Relaxed surfaces of SrAlC2 (R-3m)

Miller indices refer to the conventional cell with roughly a = 3.6 Å, c = 33.2 Å. A slab's termination, or an adsorbate's site, needn't be the most stable one. Unless it was free, the lattice is the bulk crystal's, which may come from another functional.

A (01-15) slab (8 Al, 16 C and 8 Sr atoms), relaxed in r2SCAN with the first 16 atoms held:
32
Lattice="3.6577 0 0 1.8289 12.1251 0 0 0 25.6113" pbc="T T F"
Al 1.829 2.804 10.552
C 1.829 8.808 11.11
C 3.658 1.914 11.294
Sr 3.658 6.919 11.369
Sr 3.658 11.814 11.391
C 1.829 4.694 11.466
C 1.829 9.925 11.65
Al 3.658 3.804 12.208
Al 3.658 1.425 13.403
C 3.658 7.429 13.961
C 1.829 0.535 14.145
Sr 1.829 5.54 14.221
Sr 1.829 10.435 14.242
C 3.658 3.315 14.317
C 3.658 8.546 14.502
Al 1.829 2.425 15.06
C 3.658 10.26 8.008
Al 3.658 4.213 8.109
Sr 3.658 1.132 8.352
Sr 1.829 8.322 8.358
C 1.829 3.341 8.512
C 3.658 11.373 8.578
C 3.658 6.036 8.855
Al 1.829 5.275 9.501
Al 3.658 12.079 16.111
C 1.829 11.318 16.756
C 1.829 5.981 17.034
C 1.829 1.888 17.099
Sr 3.658 4.097 17.259
Sr 3.658 9.032 17.253
Al 3.658 1.016 17.502
C 1.829 7.094 17.603

A (01-12) slab (16 Al, 32 C and 16 Sr atoms), relaxed in r2SCAN with the first 22 atoms held:
64
Lattice="7.3154 0 0 0 11.1178 0 0 0 27.84" pbc="T T F"
Sr 1.829 7.546 12.045
Sr 5.487 7.546 12.045
Al 0 3.359 12.31
Al 3.658 3.359 12.31
C 0 5.421 12.709
C 3.658 5.421 12.709
C 1.829 2.689 13.256
C 5.487 2.689 13.256
Al 1.829 4.75 13.655
Al 5.487 4.75 13.655
Sr 0 0.563 13.92
Sr 3.658 0.563 13.92
C 1.829 8.704 14.419
C 5.487 8.704 14.419
C 1.829 9.922 14.655
C 5.487 9.922 14.655
Sr 0 6.945 15.155
Sr 3.658 6.945 15.155
Al 1.829 2.758 15.42
Al 5.487 2.758 15.42
C 1.829 4.819 15.819
C 5.487 4.819 15.819
Sr 0 1.709 7.47
C 1.881 9.801 7.875
C 5.434 9.801 7.875
C 1.686 11.028 8.004
C 5.63 11.028 8.004
Sr 3.658 7.919 8.579
Sr 0 8.117 8.646
Al 1.855 3.985 9.64
Al 5.461 3.985 9.64
C 1.829 5.948 9.841
C 5.487 5.948 9.841
C 0 3.199 10.083
C 3.658 3.287 10.237
Sr 1.89 0.902 10.51
Sr 5.426 0.902 10.51
Al 0 5.452 10.616
Al 3.658 5.438 10.657
C 3.658 9.24 10.928
C 0 9.285 11.036
C 3.658 10.322 11.546
C 0 10.433 11.518
C 3.658 2.139 16.168
C 0 2.086 16.275
Al 3.658 4.22 16.636
Al 0 4.156 16.708
Sr 1.804 10.79 17.218
Sr 5.511 10.79 17.218
C 0 8.032 17.608
C 3.658 8.318 17.837
Al 3.658 2.128 18.15
C 0 9.121 18.218
Al 0 2.007 18.359
Sr 1.838 6.36 18.413
Sr 5.478 6.36 18.413
C 3.658 4.306 18.743
C 3.658 9.231 18.698
C 0 4.222 18.811
C 1.909 1.586 19.063
C 5.407 1.586 19.063
Al 1.853 3.497 19.344
Al 5.462 3.497 19.344
Sr 3.658 0.277 20.479

A (11-26) slab (12 Al, 24 C and 12 Sr atoms), relaxed in r2SCAN:
48
Lattice="6.3353 0 0 2.1118 11.512 0 0 0 26.1356" pbc="T T F"
Sr 3.976 2.024 7.458
C 5.614 11.08 8.061
C 5.378 9.885 8.359
C 2.044 2.805 8.731
Al 6.486 3.257 9.021
Sr 4.739 7.337 9.07
Sr 1.063 0.282 9.157
Al 2.045 4.649 9.469
C 6.447 5.163 9.516
C 2.539 8.712 9.84
C 5.226 2.199 10.127
Al 3.199 2.583 10.44
C 2.159 9.711 10.489
Sr 6.308 11.137 10.903
Al 5.261 4.314 10.952
C 3.222 4.65 11.07
Sr 7.568 6.87 11.318
C 5.228 8.127 11.573
C 2.102 1.576 11.831
Al 6.365 2.027 11.96
C 5.342 9.049 12.404
Al 2.055 3.709 12.581
C 6.333 4.068 12.713
Sr 3.118 10.522 12.875
Sr 4.274 6.11 13.261
C 5.282 1.052 13.423
Al 3.224 1.411 13.555
C 2.049 7.583 13.731
Al 5.25 3.093 14.176
C 3.177 3.544 14.305
C 2.163 8.505 14.562
Sr 6.159 9.762 14.818
C 2.058 0.47 15.066
Al 6.354 0.806 15.184
Sr 1.084 5.495 15.232
C 5.232 6.921 15.646
Al 2.081 2.537 15.696
C 6.389 2.921 16.009
C 4.852 7.92 16.295
C 7.28 11.469 16.62
Al 3.235 0.471 16.667
Sr 4.216 4.838 16.978
Al 5.128 1.863 17.114
Sr 2.653 9.295 17.065
C 3.235 2.315 17.404
C 2.013 6.747 17.776
C 1.777 5.552 18.075
Sr 1.303 3.097 18.678

A (11-20) slab (12 Al, 24 C and 12 Sr atoms), relaxed in r2SCAN:
48
Lattice="6.3353 0 0 2.1118 10.9154 0 0 0 24.5443" pbc="T T F"
C 6.019 0.543 7.181
C 2.428 10.372 7.181
Sr 4.044 2.521 7.343
Sr 4.403 8.395 7.343
C 2.034 4.197 8.067
C 6.413 6.719 8.067
Al 6.451 4.73 8.178
Al 1.996 6.185 8.178
C 3.323 0.605 9.142
Sr 0.962 1.908 9.148
Sr 7.485 9.007 9.148
C 5.125 10.31 9.142
C 5.213 4.117 9.616
C 3.234 6.798 9.616
Al 3.177 4.568 9.714
Al 5.27 6.347 9.714
C 6.392 0.619 11.284
Sr 4.204 2.14 11.31
Sr 4.243 8.776 11.31
C 2.055 10.296 11.284
C 2.121 4.168 11.439
Al 6.381 4.585 11.396
Al 2.066 6.33 11.396
C 6.326 6.748 11.439
C 5.288 4.168 13.106
Al 3.214 4.585 13.148
Al 5.233 6.33 13.148
C 3.159 6.748 13.106
Sr 1.036 2.14 13.234
Sr 7.411 8.776 13.234
C 3.224 0.619 13.26
C 5.223 10.296 13.26
Al 6.344 4.568 14.83
Al 2.103 6.347 14.83
C 2.045 4.117 14.928
C 6.402 6.798 14.928
C 0.155 0.605 15.403
Sr 4.13 1.908 15.396
Sr 4.317 9.007 15.396
C 8.292 10.31 15.403
Al 3.283 4.73 16.366
Al 5.164 6.185 16.366
C 5.201 4.197 16.477
C 3.246 6.719 16.477
Sr 0.876 2.521 17.201
Sr 7.571 8.395 17.201
C 2.851 0.543 17.363
C 5.596 10.372 17.363
